Relaxed surfaces of CNb2Al2 (P-3m1)

Miller indices refer to the conventional cell with roughly a = 3.1 Å, c = 9.1 Å. A slab's termination, or an adsorbate's site, needn't be the most stable one. Unless it was free, the lattice is the bulk crystal's, which may come from another functional.

A (0001) slab (4 Al, 2 C and 4 Nb atoms), relaxed in r2SCAN:
10
Lattice="3.0775 0 0 -1.5388 2.6652 0 0 0 30.9903" pbc="T T F"
Al 0 1.777 7.395
Nb 1.539 0.888 9.63
C 0 0 10.884
Nb 0 1.777 12.142
Al 1.539 0.888 14.383
Al 0 1.777 16.607
Nb 1.539 0.888 18.848
C 0 0 20.107
Nb 0 1.777 21.361
Al 1.539 0.888 23.596

A (01-12) slab (12 Al, 6 C and 12 Nb atoms), relaxed in r2SCAN:
30
Lattice="3.0775 0 0 0 10.6438 0 0 0 26.743" pbc="T T F"
Al 0 3.946 7.36
C 0 10.631 7.423
Al 0 6.661 7.526
Nb 1.539 9.146 7.616
Nb 1.539 1.475 7.721
Al 1.539 5.287 9.66
Nb 0 10.466 9.748
C 1.539 1.383 9.862
Nb 0 2.905 10.063
Al 1.539 8.05 10.143
Nb 1.539 1.135 12.036
Al 0 6.567 12.02
C 0 2.681 12.197
Nb 1.539 4.21 12.395
Al 0 9.38 12.378
Nb 0 2.464 14.348
Al 1.539 7.938 14.365
C 1.539 3.993 14.546
Al 1.539 0.107 14.723
Nb 0 5.539 14.707
Al 0 9.268 16.6
Nb 1.539 3.769 16.68
C 0 5.291 16.881
Nb 1.539 6.852 16.995
Al 0 1.386 17.083
Nb 0 5.199 19.022
Nb 0 8.172 19.127
Al 1.539 0.013 19.217
C 1.539 6.687 19.32
Al 1.539 2.728 19.383

A (01-13) slab (12 Al, 6 C and 12 Nb atoms), relaxed in r2SCAN:
30
Lattice="3.0775 0 0 -1.5388 12.1987 0 0 0 26.747" pbc="T T F"
Al 0 3.636 7.458
Nb 1.539 1.32 8.211
C 1.539 11.993 8.223
Nb 0 10.583 8.703
Al 1.539 8.132 8.962
Al 1.539 5.455 9.2
Nb 0 3.24 10.22
C 1.539 1.707 10.315
Nb 0 0.157 10.521
Al 0 7.331 11.374
Al 0 10.109 11.384
Nb 1.539 5.056 12.207
C 0 3.506 12.37
Nb 1.539 1.963 12.465
Al 1.539 11.898 13.289
Al 1.539 9.035 13.458
Nb 0 6.771 14.282
C 1.539 5.229 14.377
Nb 0 3.678 14.54
Al 1.539 1.404 15.373
Al 0 10.825 15.363
Nb 1.539 8.578 16.226
C 0 7.027 16.432
Nb 1.539 5.495 16.527
Al 0 3.28 17.547
Al 0 0.603 17.785
Nb 0 10.351 18.044
Nb 0 7.414 18.536
C 1.539 8.94 18.524
Al 1.539 5.099 19.289
